Relaxed point defects in Ag2ZnGeSe4 (I-4)

Each is one defect in a periodic cell, named by the atoms that it adds and removes. Nearby atoms may have rearranged, and its site needn't be the most stable one. Unless it was free, the lattice is the bulk crystal's, which may come from another functional.

One Se vacancy (Ag16Ge8Se31Zn8), relaxed in r2SCAN+rVV10:
63
Lattice="-11.9582 0 0 0 -11.9582 0 5.9791 5.9791 10.9234" pbc="T T T"
Zn -8.979 -8.958 0.019
Se -10.148 -4.582 1.277
Se -4.279 -4.585 1.293
Se -10.316 -10.526 1.369
Se -4.336 -10.42 1.416
Se -7.619 -7.513 1.437
Se -1.647 -7.44 1.417
Se -1.682 -1.466 1.446
Se -7.629 -1.397 1.43
Ge -2.988 -5.971 2.732
Ag 0.113 -3.1 2.654
Ag -5.85 -2.986 2.673
Ge -3.003 0.054 2.711
Ag 0.16 -8.835 2.808
Ge -8.931 -6.028 2.758
Ge -9.005 0.023 2.764
Ag -6.083 -9.089 2.961
Se -7.439 -4.664 4.017
Se -4.414 -7.295 4.11
Se -1.539 -4.63 4.069
Se 1.632 -1.448 4.105
Se -4.476 -1.212 4.093
Se -1.491 1.341 4.057
Se 1.711 -7.317 4.277
Se -7.832 1.397 4.37
Zn -0.25 -0.42 5.075
Zn -0.025 -6.009 5.393
Zn -6.025 -6.022 5.465
Ag -3.084 -2.993 5.468
Zn -6.031 0.102 5.456
Ag -2.934 3.02 5.54
Ag -8.874 -3.163 5.578
Ag 2.358 2.285 6.283
Se -7.365 -7.692 6.684
Se -1.167 -7.556 6.848
Se -7.245 -1.547 6.816
Se -4.684 -4.514 6.88
Se 1.291 -4.497 6.854
Se -1.358 -1.516 6.869
Se -4.645 1.53 6.862
Ge 0.427 2.905 7.933
Ag 3.04 0.066 8.145
Ge -5.971 3.021 8.147
Ag -2.885 -6.061 8.181
Ag 3.127 -6.058 8.16
Ge -5.952 -2.992 8.205
Ge 0.029 -2.987 8.155
Ag -2.935 0.11 8.341
Se -1.234 1.794 9.419
Se 4.504 -4.266 9.547
Se -1.455 -4.246 9.524
Se 1.462 -1.597 9.467
Se 4.487 1.748 9.511
Se -4.522 4.291 9.55
Se -4.526 -1.655 9.564
Se 1.469 4.388 9.557
Zn -2.83 3.007 10.835
Ag -0.019 -5.922 10.916
Zn 2.971 -2.915 10.913
Ag -0.127 -0.028 10.89
Ag 5.917 0.057 10.908
Zn 2.951 3.077 10.922
Ag 5.913 5.949 10.899
